Relaxed surfaces of TlHg3Cd3GeAs3S12 (R3)

Miller indices refer to the conventional cell with roughly a = 14.9 Å, c = 9.1 Å. A slab's termination, or an adsorbate's site, needn't be the most stable one. Unless it was free, the lattice is the bulk crystal's, which may come from another functional.

A (10-11) slab (6 As, 6 Cd, 2 Ge, 6 Hg, 24 S and 2 Tl atoms), relaxed in r2SCAN+rVV10 with the first 19 atoms held:
46
Lattice="9.1191 0 0 -3.0485 8.5945 0 0 0 27.9282" pbc="T T F"
S 0.685 3.832 11.235
As 4.602 0.011 11.34
As -1.519 4.345 11.346
S 3.41 1.942 11.448
Tl 5.786 8.192 12.071
S 0.312 7.573 12.945
S 7.197 2.883 13.045
Hg 1.651 5.344 13.042
S 4.144 5.632 13.033
Cd 4.676 3.18 13.296
S 3.923 8.566 14.632
S -2.357 6.795 14.767
As 1.52 2.162 15.034
Hg -1.395 4.492 15.021
Cd 1.434 8.498 15.039
Ge 4.47 6.328 15.308
S 1.116 4.358 15.42
S 3.739 2.31 15.501
Hg 7.533 1.192 16.751
S 0.945 4.279 7.216
As 4.476 6.365 7.337
S 6.678 6.644 7.292
S 4.147 8.583 7.288
S 3.696 2.497 7.358
Hg 4.922 0.367 7.882
Cd -1.44 4.532 7.882
Ge 1.532 2.232 8.089
Hg 1.61 5.516 9.429
Cd 4.493 3.416 9.639
S 4.107 5.918 9.628
S 0.356 7.744 9.583
S 7.005 2.896 9.669
S 6.407 3.479 16.986
Cd -1.512 7.596 17.015
S 0.992 1.512 17.14
S 0.991 7.161 17.103
As -1.425 4.327 18.681
S 3.978 8.236 18.7
Tl 3.356 2.947 18.871
S 6.505 6.25 18.917
As 1.79 8.488 18.883
Cd -0.98 7.513 20.334
S 6.695 3.237 20.365
Hg -0.494 1.866 20.533
S 1.427 7.006 20.48
S 1.706 1.256 20.928

A (11-20) slab (6 As, 6 Cd, 2 Ge, 6 Hg, 24 S and 2 Tl atoms), relaxed in r2SCAN+rVV10 with the first 18 atoms held:
46
Lattice="9.0926 0 0 3.0309 8.6007 0 0 0 28.0462" pbc="T T F"
S 6.424 6.672 11.28
Tl 0.856 0 11.415
Ge 4.817 0 11.415
As 10.564 4.271 11.421
S 3.681 4.809 11.515
S 9.981 5.769 13.017
S 6.95 2.804 13.066
Hg 7.395 5.31 13.149
S 3.393 0.847 13.152
Hg 4.364 3.148 13.398
S 9.743 1.983 14.648
S 10.139 8.568 14.801
Hg 10.426 4.444 15.146
As 4.502 6.46 15.11
Cd 7.616 8.463 15.146
As 7.533 2.17 15.162
S 6.712 6.109 15.529
S 3.919 4.329 15.61
S 6.98 0.187 7.116
As 7.557 2.353 7.349
S 6.759 6.383 7.295
S 9.726 1.851 7.417
S 4.147 4.304 7.385
As 4.624 6.443 7.846
Hg 4.794 0.171 8.023
Cd 1.732 3.922 7.987
Cd 7.603 5.314 9.489
S 7.191 2.809 9.639
Cd 4.719 3.285 9.739
S 10.139 5.679 9.652
S 3.371 1.111 9.751
Cd 1.558 1.164 16.927
S 4.07 1.4 17.078
S 9.405 5.422 17.202
S 4.059 7.26 17.195
Cd 10.629 7.641 17.17
Tl 6.661 3.414 18.32
S 9.447 2.299 18.788
Ge 1.535 4.234 18.817
As 7.536 8.579 18.871
S 6.693 0.455 19.018
S 3.979 1.391 20.517
S 9.874 5.046 20.774
Hg 1.773 0.779 21.118
Hg 11.004 7.052 21.24
S 8.921 0.29 22.3

A (0001) slab (12 As, 12 Cd, 4 Ge, 12 Hg, 48 S and 4 Tl atoms), relaxed in r2SCAN+rVV10 with the first 33 atoms held:
92
Lattice="14.8969 0 0 7.4484 12.9011 0 0 0 26.8121" pbc="T T F"
Hg 9.432 1.153 11.203
Hg 3.731 4.157 11.203
Hg 9.183 7.592 11.203
As 14.903 4.33 11.34
As 11.195 10.731 11.34
As 18.592 10.741 11.34
Cd 5.701 1 11.423
Cd 11.18 4.438 11.423
Cd 5.464 7.463 11.423
Ge 7.448 4.3 11.655
S 13.294 7.519 13.262
S 16.635 7.753 13.262
S 14.762 10.529 13.262
S 14.997 3.792 13.55
S 10.682 10.918 13.55
S 19.011 11.092 13.55
Tl 0 0 13.756
S 9.1 1.497 13.788
S 4.195 4.272 13.788
S 9.051 7.132 13.788
S 5.784 1.351 13.946
S 10.835 4.333 13.946
S 5.727 7.216 13.946
Hg 16.88 5.453 14.233
Hg 11.179 8.457 14.233
Hg 16.631 11.892 14.233
As 3.695 2.141 14.371
As 11.195 2.13 14.371
As 7.454 8.63 14.371
Cd 13.15 5.3 14.454
Cd 18.629 8.738 14.454
Cd 12.912 11.764 14.454
Ge 14.897 8.601 14.686
S 5.857 0.065 7.163
S 11.912 5.04 7.163
S 4.576 7.796 7.163
S 14.493 1.877 7.268
S 16.979 5.777 7.266
S 11.41 8.21 7.266
S 20.921 11.612 7.268
S 16.301 11.816 7.266
S 9.276 12.312 7.268
Hg 16.023 3.676 7.717
Hg 10.069 10.088 7.717
Hg 18.599 12.038 7.717
Tl 7.448 4.3 7.899
As 7.706 0.543 8.313
As 4.066 5.956 8.313
As 10.573 6.402 8.313
Cd 3.895 0.117 8.54
Cd 12.848 3.315 8.54
Cd 5.602 9.47 8.54
Ge 0 0 8.756
S 5.827 3.206 10.221
S 9.207 3.444 10.221
S 7.311 6.252 10.221
S 18.204 6.645 10.393
S 11.549 6.715 10.393
S 14.937 12.443 10.393
S 16.487 2.94 10.586
S 9.199 10.054 10.586
S 19.004 12.809 10.586
Tl 14.897 8.601 10.795
S 3.355 0.053 10.975
S 13.174 2.879 10.975
S 5.817 9.969 10.975
S 14.713 1.856 16.634
S 10.62 2.18 16.593
S 4.026 2.614 16.593
S 7.699 8.107 16.593
S 20.83 11.814 16.634
S 9.148 12.132 16.634
As 7.403 0.488 16.932
Hg 16.42 3.533 16.927
S 16.685 5.89 16.889
As 4.17 6.246 16.932
As 10.773 6.167 16.932
S 11.655 8.408 16.889
Hg 9.747 9.815 16.927
S 16.351 11.505 16.889
Hg 18.524 12.454 16.927
S 13.127 5.649 16.982
S 18.338 8.544 16.982
S 13.225 11.609 16.982
Cd 3.93 0.244 17.215
Cd 12.72 3.282 17.215
Cd 5.695 9.375 17.215
Tl 7.448 4.3 17.459
Ge 0 0 18.104
S 7.344 1.356 18.844
S 10.051 5.682 18.844
S 4.951 5.863 18.844
